Relaxed surfaces of KZr4N5 (R-3m)

Miller indices refer to the conventional cell with roughly a = 3.2 Å, c = 42.8 Å. A slab's termination, or an adsorbate's site, needn't be the most stable one. Unless it was free, the lattice is the bulk crystal's, which may come from another functional.

A (1 0 -1 10) slab (5 K, 25 N and 20 Zr atoms), relaxed in PBEsol:
50
Lattice="3.2538 0 0 0 17.0502 0 0 0 25.7161" pbc="T T F"
K 1.627 6.155 7.665
N 0 8.576 7.8
Zr 1.627 9.778 8.07
N 0 11.656 8.163
N 0 14.692 8.218
N 0 0.795 8.29
Zr 1.627 13.128 8.314
N 0 3.775 8.431
Zr 1.627 16.272 8.441
Zr 1.627 2.414 8.452
N 1.627 9.976 10.161
K 0 7.695 10.39
Zr 0 11.297 10.443
N 1.627 13.024 10.43
Zr 0 4.179 10.541
Zr 0 0.741 10.623
N 1.627 2.416 10.578
Zr 0 14.69 10.553
N 1.627 16.242 10.589
N 1.627 5.483 10.773
N 0 11.559 12.55
Zr 1.627 12.898 12.799
Zr 1.627 16.206 12.817
N 0 0.763 12.858
Zr 1.627 2.37 12.899
N 0 3.995 12.85
Zr 1.627 5.678 12.917
K 1.627 9.288 12.858
N 0 14.581 12.866
N 0 7.018 13.166
N 1.627 13.093 14.943
Zr 0 0.785 15.093
N 1.627 2.334 15.127
N 1.627 16.161 15.138
Zr 0 3.886 15.163
Zr 0 14.397 15.175
N 1.627 5.553 15.286
Zr 0 7.28 15.273
K 0 10.881 15.326
N 1.627 8.601 15.555
Zr 1.627 2.304 17.275
N 0 14.802 17.285
Zr 1.627 16.162 17.264
N 0 0.731 17.427
Zr 1.627 5.448 17.403
N 0 3.885 17.498
N 0 6.921 17.553
Zr 1.627 8.798 17.646
N 0 10 17.916
K 1.627 12.422 18.051

A (0001) slab (2 K, 10 N and 8 Zr atoms), relaxed in PBEsol:
20
Lattice="3.2538 0 0 0 5.6358 0 0 0 29.7896" pbc="T T F"
K 0 0.076 7.917
N 0 1.848 9.932
N 1.627 4.725 9.872
Zr 0 3.741 10.793
Zr 1.627 0.949 10.883
N 1.627 2.83 12.287
N 0 5.622 12.314
Zr 0 1.885 13.624
Zr 1.627 4.691 13.609
N 1.627 0.939 14.895
N 0 3.757 14.895
Zr 1.627 2.823 16.18
Zr 0 5.63 16.165
N 0 1.892 17.476
N 1.627 4.684 17.502
Zr 1.627 0.93 18.907
Zr 0 3.773 18.997
N 0 0.03 19.858
N 1.627 2.789 19.917
K 0 1.803 21.872

A (10-17) slab (4 K, 20 N and 16 Zr atoms), relaxed in PBEsol with the first 15 atoms held:
40
Lattice="3.2538 0 0 -1.6269 15.6752 0 0 0 25.8509" pbc="T T F"
N 1.627 0.546 11.035
Zr 0 2.158 11.325
N 1.627 3.701 11.646
Zr 0 5.244 11.968
N 1.627 6.855 12.258
Zr 0 8.535 12.517
K 0 12.129 12.925
N 1.627 14.432 12.896
N 1.627 9.826 12.955
Zr 1.627 0.048 13.334
N 0 1.728 13.593
Zr 1.627 3.34 13.883
N 0 4.883 14.204
Zr 1.627 6.426 14.526
N 0 8.037 14.816
K 0 10.85 6.137
N 1.627 12.434 7.507
Zr 0 13.518 8.173
N 1.627 15.236 8.572
Zr 1.627 1.008 8.945
N 0 2.571 9.046
Zr 1.627 4.054 9.533
N 0 5.634 9.717
K 1.627 10.818 9.955
Zr 1.627 7.225 10.134
N 0 13.24 10.246
N 0 8.535 10.358
Zr 1.627 14.501 10.78
Zr 1.627 9.814 15.094
N 1.627 0.071 15.483
N 0 11.029 15.567
Zr 0 1.367 15.703
N 1.627 2.954 16.143
K 1.627 13.49 16.118
Zr 0 4.522 16.316
N 1.627 6.003 16.778
Zr 0 7.615 16.904
N 1.627 8.97 17.26
Zr 0 10.806 17.713
N 1.627 11.829 18.183

A (10-14) slab (4 K, 20 N and 16 Zr atoms), relaxed in PBEsol:
40
Lattice="3.2538 0 0 0 14.7172 0 0 0 28.44" pbc="T T F"
N 0 0.503 7.746
Zr 1.627 1.465 8.36
N 0 3.149 9.176
K 0 13.357 9.435
Zr 1.627 4.428 9.799
N 0 5.973 10.202
N 1.627 0.796 10.416
Zr 1.627 7.368 10.881
Zr 0 1.927 11.122
N 0 8.877 11.28
N 1.627 3.592 11.741
Zr 1.627 10.394 11.984
Zr 0 5.131 12.388
N 0 11.68 12.368
K 1.627 13.918 12.73
N 1.627 6.661 12.841
N 0 1.496 13.24
Zr 0 8.112 13.501
Zr 1.627 2.685 13.855
N 1.627 9.702 13.94
N 0 4.296 14.5
Zr 0 11.313 14.585
Zr 1.627 5.886 14.939
N 1.627 12.502 15.2
N 0 7.337 15.599
K 0 0.08 15.71
N 1.627 2.318 16.072
Zr 1.627 8.866 16.052
Zr 0 3.604 16.456
N 0 10.406 16.699
N 1.627 5.12 17.16
Zr 1.627 12.071 17.318
Zr 0 6.63 17.559
N 0 13.202 18.024
N 1.627 8.024 18.238
Zr 0 9.57 18.641
K 1.627 0.641 19.005
N 1.627 10.849 19.264
Zr 0 12.532 20.08
N 1.627 13.495 20.694

A (10-17) slab (8 K, 40 N and 32 Zr atoms), relaxed in PBEsol:
80
Lattice="6.5077 0 0 -1.6269 15.6752 0 0 0 25.7921" pbc="T T F"
N 1.627 4.002 7.964
Zr 0.074 5.328 8.274
Zr 3.179 5.328 8.274
N 1.627 6.861 8.436
N 4.881 6.873 8.411
K 0.002 12.138 8.566
K 3.251 12.143 8.563
Zr -0.018 8.417 8.845
Zr 3.27 8.417 8.845
N 4.881 9.789 9.049
N 1.627 9.773 9.053
N 1.626 14.455 9.075
N 4.881 14.455 9.076
Zr 0 15.601 9.487
Zr 3.254 15.607 9.504
N -0.024 1.761 9.844
N 3.277 1.761 9.844
Zr 1.627 3.187 9.913
Zr 4.88 3.166 10.105
N 0.01 4.819 10.353
N 3.244 4.819 10.353
Zr 1.627 6.414 10.714
Zr 4.881 6.418 10.688
N -0.004 8.072 10.943
N 3.257 8.073 10.943
Zr 1.627 9.786 11.17
Zr 4.881 9.8 11.179
K 1.626 13.28 11.535
K 4.881 13.286 11.536
N 0.001 11.035 11.622
N 3.253 11.035 11.622
N 0 15.56 11.588
N 3.254 15.558 11.602
Zr 0.007 1.154 12.044
Zr 3.246 1.153 12.044
N 1.627 2.886 12.297
N 4.881 2.889 12.28
Zr 0.015 4.495 12.578
Zr 3.239 4.495 12.578
N 1.627 6.077 12.917
N 4.881 6.052 12.875
Zr -0.015 7.634 13.214
Zr 3.269 7.634 13.214
N 1.627 9.24 13.512
N 4.881 9.243 13.495
Zr -0.007 10.975 13.748
Zr 3.262 10.976 13.748
N -0.001 1.094 14.17
N 3.255 1.094 14.17
N 1.627 12.247 14.19
N 4.881 12.245 14.204
K 0 14.518 14.256
K 3.254 14.524 14.257
Zr 1.627 2.329 14.613
Zr 4.881 2.344 14.622
N 0.004 4.057 14.849
N 3.251 4.057 14.849
Zr 1.627 5.711 15.104
Zr 4.881 5.715 15.078
N -0.01 7.31 15.44
N 3.264 7.31 15.44
Zr 1.627 8.963 15.688
Zr 4.881 8.942 15.879
N 0.024 10.368 15.948
N 3.231 10.369 15.948
Zr 1.627 12.197 16.288
Zr 4.881 12.203 16.306
N 1.627 2.34 16.743
N 4.881 2.357 16.739
N 0 13.35 16.716
N 3.255 13.349 16.717
Zr 0.018 3.712 16.947
Zr 3.238 3.712 16.947
K 1.63 15.662 17.229
K 4.879 15.667 17.226
N 1.627 5.256 17.381
N 4.881 5.268 17.356
Zr -0.074 6.801 17.518
Zr 3.328 6.801 17.519
N 4.881 8.127 17.829
